Relaxed crystal structures

CsAsCl4 (P21), relaxed in r2SCAN+rVV10:
{"group": "P2_1", "cell": {"a": 7.405, "b": 5.484, "c": 9.456, "beta": 99.87}, "sites": [["Cs", "2a", 0.0479, 0, 0.2734], ["As", "2a", 0.5127, 0.9869, 0.7871], ["Cl", "2a", 0.1951, 0.9989, 0.6437], ["Cl", "2a", 0.1793, 0.4982, 0.0743], ["Cl", "2a", 0.3709, 0.4984, 0.4117], ["Cl", "2a", 0.4938, 0.5831, 0.8146]]}

NaInCl4 (C2/m), relaxed in r2SCAN+rVV10:
{"group": "C2/m", "cell": {"a": 13.51, "b": 3.829, "c": 6.823, "beta": 121.42}, "sites": [["Na", "2a", 0, 0, 0], ["In", "2d", 0, 0.5, 0.5], ["Cl", "4i", 0.1273, 0, 0.4854], ["Cl", "4i", 0.3829, 0, 0.0819]]}

LiErCl4 (P2/c), relaxed in r2SCAN+rVV10:
{"group": "P2/c", "cell": {"a": 5.961, "b": 7.309, "c": 6.466, "beta": 90.54}, "sites": [["Li", "2e", 0, 0.1217, 0.25], ["Er", "2f", 0.5, 0.6626, 0.25], ["Cl", "4g", 0.2357, 0.1139, 0.5735], ["Cl", "4g", 0.2585, 0.3875, 0.0816]]}

RbAgCl4 (C2/c), relaxed in r2SCAN+rVV10:
{"group": "C2/c", "cell": {"a": 12.466, "b": 5.752, "c": 9.503, "beta": 101.85}, "sites": [["Rb", "4e", 0, 0.2299, 0.25], ["Ag", "4c", 0.25, 0.25, 0], ["Cl", "8f", 0.0623, 0.2666, 0.9286], ["Cl", "8f", 0.2317, 0.057, 0.6524]]}

NaInCl4 (P2/c), relaxed in r2SCAN+rVV10:
{"group": "P2/c", "cell": {"a": 6.164, "b": 7.359, "c": 6.554, "beta": 92.96}, "sites": [["Na", "2e", 0, 0.1474, 0.25], ["In", "2f", 0.5, 0.6496, 0.25], ["Cl", "4g", 0.253, 0.1248, 0.5949], ["Cl", "4g", 0.2729, 0.3952, 0.0657]]}
